Relaxed surfaces of GeSi4C5 (P21)

Miller indices refer to the conventional cell with roughly a = 5.4 Å, b = 5.1 Å, c = 8.2 Å, beta = 109.1°. A slab's termination, or an adsorbate's site, needn't be the most stable one. Unless it was free, the lattice is the bulk crystal's, which may come from another functional.

A (001) slab (20 C, 4 Ge and 16 Si atoms), relaxed in r2SCAN with the first 16 atoms held:
40
Lattice="5.1009 0 0 0 5.3746 0 0 0 27.8892" pbc="T T F"
C 0.648 1.802 11.634
Si 2.556 1.797 11.64
Si 5.1 3.581 11.622
C 3.205 3.559 11.683
C 0.655 4.504 13.119
Si 0.006 0.892 13.162
C 3.198 0.886 13.168
Si 2.549 4.482 13.18
C 0.654 1.722 14.723
Si 2.549 1.771 14.709
C 3.109 3.572 14.736
Ge 5.093 3.578 14.73
C 3.206 0.872 16.221
Si 5.098 0.889 16.277
C 0.656 4.504 16.34
Si 2.547 4.488 16.284
C 3.198 0.858 7.024
C 0.73 4.438 7.013
Ge 5.019 0.75 7.131
Si 2.459 4.618 7.174
C 3.233 3.536 8.446
Si 2.564 1.801 8.482
Si 0.014 3.573 8.477
C 0.681 1.832 8.561
Si 5.095 0.914 10.094
C 3.201 0.975 10.08
C 0.556 4.484 10.068
Ge 2.54 4.49 10.081
C 0.555 1.795 17.832
Ge 2.541 1.804 17.824
Si 5.095 3.601 17.844
C 3.201 3.664 17.836
Si 0.017 0.89 19.44
C 0.674 4.506 19.405
Si 2.573 4.487 19.441
C 3.231 0.851 19.463
Si 2.47 1.965 20.716
Si 5.021 3.408 20.691
C 0.733 1.833 20.859
C 3.285 3.54 20.86
